Relaxed structures: P42/mnm IrO2(100) on C2/m Pt3Si(10-1)

3 cells of IrO2(100) on 1 of Pt3Si(10-1), with [01-1] along [101]; the film is strained by +2.6% and +1.4% in the plane and −2.6% along its normal. The learned potential PET-MAD placed the film on the substrate, for up to three pairs of terminations. DFT then relaxed up to 6 Å on each side of the interface, with the rest of the substrate held and the rest of the film rigid, and the same atoms of each slab alone.

The interface (18 Ir, 36 O, 30 Pt and 10 Si atoms), relaxed in r2SCAN+rVV10:
94
Lattice="5.6169 0 0 0 7.8436 0 0 0 40.32" pbc="T T F"
Si 1.354 0.005 7.065
Pt 4.104 3.924 7.422
Pt 2.572 1.789 7.939
Pt 2.57 6.06 7.936
Pt 5.363 1.477 7.981
Pt 5.363 6.37 7.98
Pt 0.974 3.924 8.798
Si 3.782 0 9.005
Si 4.286 3.925 9.627
Pt 1.406 0.005 9.895
Pt 5.458 2.131 10.703
Pt 2.628 2.501 10.66
Pt 2.629 5.349 10.658
Pt 5.459 5.72 10.703
Pt 3.834 0.003 11.382
Si 1.048 3.926 11.79
Si 1.452 0 12.226
Pt 4.253 3.922 12.573
Pt 5.483 1.44 13.353
Pt 2.674 1.778 13.353
Pt 2.674 6.065 13.353
Pt 5.483 6.404 13.353
Pt 1.095 3.922 14.132
Si 3.885 7.841 14.43
Si 4.251 3.939 14.941
Pt 1.485 0.004 15.234
Pt 5.551 2.161 16.043
Pt 5.524 5.697 15.951
Pt 2.685 2.493 16.055
Pt 2.687 5.389 16.161
Pt 4.009 0.029 16.731
Si 1.06 3.925 17.277
Si 1.627 0.07 17.569
Pt 4.374 3.921 17.881
Pt 0.372 6.217 18.454
Pt 5.442 1.431 18.749
Pt 2.708 1.769 18.665
Pt 3.249 6.449 18.96
Pt 1.992 4.179 19.345
Si 4.791 7.642 20.32
O 4.467 3.931 20.527
O 2.523 1.374 20.657
O 0.496 6.669 20.704
Ir 4.319 2.106 21.259
Ir 2.345 7.301 21.319
Ir 0.48 4.667 21.356
O 4.192 0.1 21.953
O 0.395 2.84 22.052
O 2.159 5.474 22.139
O 3.141 2.875 22.739
O 1.265 0.254 22.795
O 4.971 5.469 22.785
Ir 1.457 2.089 23.52
Ir 3.302 4.705 23.533
Ir 5.223 7.288 23.583
O 5.406 1.295 24.341
O 1.65 3.908 24.337
O 3.531 6.525 24.356
O 2.599 1.293 24.902
O 4.466 3.905 24.902
O 0.728 6.522 24.957
Ir 4.253 2.089 25.715
Ir 0.508 4.697 25.725
Ir 2.387 7.319 25.727
O 4.036 0.27 26.532
O 0.292 2.884 26.532
O 2.164 5.499 26.532
O 1.227 0.273 27.089
O 3.099 2.888 27.089
O 4.971 5.502 27.089
Ir 1.442 2.093 27.9
Ir 3.315 4.708 27.9
Ir 5.187 7.322 27.9
O 5.419 1.281 28.749
O 1.674 3.896 28.749
O 3.547 6.51 28.749
O 2.619 1.279 29.234
O 4.491 3.893 29.234
O 0.746 6.508 29.234
Ir 4.251 2.094 30.094
Ir 0.506 4.709 30.094
Ir 2.378 7.323 30.094
O 3.984 0.314 30.984
O 0.239 2.929 30.984
O 2.111 5.543 30.984
O 1.225 0.285 31.43
O 3.097 2.9 31.43
O 4.97 5.514 31.43
Ir 1.42 2.123 32.256
Ir 3.292 4.737 32.256
Ir 5.165 7.352 32.256
O 0.033 1.138 33.23
O 1.905 3.753 33.23
O 3.777 6.367 33.23

The strained slab of P42/mnm IrO2(100) alone (18 Ir and 36 O atoms), relaxed in r2SCAN+rVV10:
54
Lattice="5.6169 0 0 0 7.8436 0 0 0 25.92" pbc="T T F"
O 2.729 1.184 6.613
O 4.602 3.798 6.613
O 0.857 6.413 6.614
Ir 4.221 2.098 7.524
Ir 0.476 4.712 7.524
Ir 2.349 7.327 7.524
O 4.038 0.252 8.322
O 0.294 2.866 8.322
O 2.166 5.48 8.322
O 1.199 0.263 8.851
O 3.071 2.878 8.851
O 4.943 5.492 8.851
Ir 1.432 2.072 9.687
Ir 3.304 4.687 9.687
Ir 5.176 7.301 9.687
O 5.414 1.264 10.524
O 1.669 3.878 10.524
O 3.541 6.492 10.524
O 2.61 1.258 11.037
O 4.482 3.873 11.037
O 0.738 6.487 11.037
Ir 4.248 2.067 11.873
Ir 0.503 4.682 11.873
Ir 2.376 7.296 11.873
O 4.028 0.251 12.682
O 0.284 2.865 12.682
O 2.156 5.48 12.682
O 1.219 0.254 13.239
O 3.091 2.869 13.239
O 4.963 5.483 13.239
Ir 1.435 2.075 14.051
Ir 3.307 4.689 14.051
Ir 5.179 7.304 14.051
O 5.411 1.263 14.899
O 1.667 3.877 14.899
O 3.539 6.492 14.899
O 2.611 1.26 15.384
O 4.483 3.875 15.384
O 0.739 6.489 15.384
Ir 4.243 2.075 16.244
Ir 0.498 4.69 16.244
Ir 2.371 7.304 16.244
O 3.976 0.295 17.134
O 0.231 2.91 17.134
O 2.104 5.524 17.134
O 1.217 0.266 17.58
O 3.089 2.881 17.58
O 4.962 5.495 17.58
Ir 1.412 2.104 18.407
Ir 3.285 4.719 18.407
Ir 5.157 7.333 18.407
O 0.025 1.119 19.381
O 1.897 3.734 19.381
O 3.769 6.348 19.381
